Relaxed crystal structures

CuGe12Si16P3 (P1), relaxed in r2SCAN+rVV10:
{"group": "P1", "cell": {"a": 6.702, "b": 10.246, "c": 10.249, "alpha": 81.73, "beta": 83.77, "gamma": 70.95}, "sites": [["Cu", "1a", 0.0027, 0.001, -0.0015], ["Ge", "1a", 0.3535, 0.8013, 0.3448], ["Ge", "1a", 0.3541, 0.6704, 0.7228], ["Ge", "1a", 0.364, 0.2876, 0.8519], ["Ge", "1a", 0.4857, 0.1822, 0.4217], ["Ge", "1a", 0.4927, 0.5606, 0.2976], ["Ge", "1a", 0.4985, 0.0463, 0.8003], ["Ge", "1a", 0.8577, 0.6126, 0.9137], ["Ge", "1a", 0.8601, 0.3512, 0.6588], ["Ge", "1a", 0.8801, 0.9808, 0.8012], ["Ge", "1a", 0.9753, 0.3708, 0.8705], ["Ge", "1a", 0.9825, 0.1142, 0.6049], ["Ge", "1a", 0.9864, 0.5001, 0.4861], ["Si", "1a", 0.3581, 0.0409, 0.5968], ["Si", "1a", 0.3589, 0.5483, 0.0936], ["Si", "1a", 0.3617, 0.168, 0.2117], ["Si", "1a", 0.3628, 0.4192, 0.471], ["Si", "1a", 0.4843, 0.431, 0.6758], ["Si", "1a", 0.4897, 0.8113, 0.5496], ["Si", "1a", 0.5007, 0.3121, 0.0501], ["Si", "1a", 0.5027, 0.9303, 0.1683], ["Si", "1a", 0.8609, 0.7348, 0.5354], ["Si", "1a", 0.8638, 0.1052, 0.3974], ["Si", "1a", 0.8717, 0.8635, 0.1526], ["Si", "1a", 0.8712, 0.4781, 0.2801], ["Si", "1a", 0.9751, 0.8717, 0.3599], ["Si", "1a", 0.9743, 0.7547, 0.7369], ["Si", "1a", 0.9836, 0.6295, 0.1182], ["Si", "1a", 0.986, 0.2482, 0.2288], ["P", "1a", 0.3527, 0.9195, 0.9777], ["P", "1a", 0.4791, 0.694, 0.9303], ["P", "1a", 0.8644, 0.2234, 0.0373]]}

K2CuAlP2 (P-4m2), relaxed in r2SCAN+rVV10:
{"group": "P-4m2", "cell": {"a": 4.029, "c": 7.801}, "sites": [["Cu", "1a", 0, 0, 0], ["Al", "1b", 0.5, 0.5, 0], ["P", "2g", 0, 0.5, 0.1783], ["K", "2g", 0, 0.5, 0.6475]]}

K2ScCuP2 (P-4m2), relaxed in r2SCAN+rVV10:
{"group": "P-4m2", "cell": {"a": 4.26, "c": 7.596}, "sites": [["Cu", "1a", 0, 0, 0], ["Sc", "1b", 0.5, 0.5, 0], ["P", "2g", 0, 0.5, 0.1818], ["K", "2g", 0, 0.5, 0.6412]]}

Rb2ScCuP2 (P-4m2), relaxed in r2SCAN+rVV10:
{"group": "P-4m2", "cell": {"a": 4.3, "c": 7.999}, "sites": [["Cu", "1a", 0, 0, 0], ["Sc", "1b", 0.5, 0.5, 0], ["P", "2g", 0, 0.5, 0.17], ["Rb", "2g", 0, 0.5, 0.6411]]}

Cs2YCuP2 (P-4m2), relaxed in r2SCAN+rVV10:
{"group": "P-4m2", "cell": {"a": 4.484, "c": 8.571}, "sites": [["Cu", "1a", 0, 0, 0], ["Y", "1b", 0.5, 0.5, 0], ["P", "2g", 0, 0.5, 0.169], ["Cs", "2g", 0, 0.5, 0.6395]]}

Cs2ScCuP2 (P-4m2), relaxed in r2SCAN+rVV10:
{"group": "P-4m2", "cell": {"a": 4.297, "c": 8.776}, "sites": [["Cu", "1a", 0, 0, 0], ["Sc", "1b", 0.5, 0.5, 0], ["P", "2g", 0, 0.5, 0.1543], ["Cs", "2g", 0, 0.5, 0.6475]]}

Cs2CuP (Cmcm), relaxed in r2SCAN+rVV10:
{"group": "Cmcm", "cell": {"a": 10.992, "b": 7.421, "c": 6.247}, "sites": [["Cs", "8g", 0.1677, 0.6537, 0.25], ["Cu", "4a", 0, 0, 0], ["P", "4c", 0, 0.2127, 0.25]]}

Rb4LiSc2CuP4 (P-42m), relaxed in r2SCAN+rVV10:
{"group": "P-42m", "cell": {"a": 6.208, "c": 7.877}, "sites": [["Cu", "1a", 0, 0, 0], ["Li", "1d", 0.5, 0.5, 0], ["Sc", "2e", 0.5, 0, 0], ["P", "4n", 0.2407, 0.2407, 0.1703], ["Rb", "4n", 0.2504, 0.2504, 0.6389]]}

Rb4LiSc2CuP4 (I222), relaxed in r2SCAN+rVV10:
{"group": "I222", "cell": {"a": 6.292, "b": 15.242, "c": 6.458}, "sites": [["Sc", "2a", 0, 0, 0], ["Sc", "2c", 0, 0, 0.5], ["Cu", "2b", 0.5, 0, 0], ["Li", "2d", 0, 0.5, 0], ["P", "8k", 0.2465, 0.0832, 0.2449], ["Rb", "8k", 0.7191, 0.18, 0.2471]]}

Rb4LiSc2CuP4 (Pmm2), relaxed in r2SCAN+rVV10:
{"group": "Pmm2", "cell": {"a": 4.344, "b": 9.855, "c": 8.735}, "sites": [["Sc", "1a", 0, 0, 0], ["Cu", "1c", 0.5, 0, 0.3202], ["P", "1a", 0, 0, 0.2868], ["P", "1c", 0.5, 0, 0.8599], ["Li", "1b", 0, 0.5, 0.4552], ["Sc", "1d", 0.5, 0.5, 0.7907], ["P", "1b", 0, 0.5, -0.0618], ["P", "1d", 0.5, 0.5, 0.5089], ["Rb", "2g", 0, 0.1963, 0.6166], ["Rb", "2h", 0.5, 0.3038, 0.1708]]}

Rb4LiCuAl2P4 (Pmm2), relaxed in r2SCAN+rVV10:
{"group": "Pmm2", "cell": {"a": 4.05, "b": 10.763, "c": 7.14}, "sites": [["Al", "1a", 0, 0, 0], ["Cu", "1c", 0.5, 0, 0.4766], ["P", "1a", 0, 0, 0.3236], ["P", "1c", 0.5, 0, 0.8167], ["Li", "1b", 0, 0.5, 0.3322], ["Al", "1d", 0.5, 0.5, 0.8096], ["P", "1b", 0, 0.5, -0.015], ["P", "1d", 0.5, 0.5, 0.4977], ["Rb", "2g", 0, 0.2426, 0.6394], ["Rb", "2h", 0.5, 0.2587, 0.1751]]}
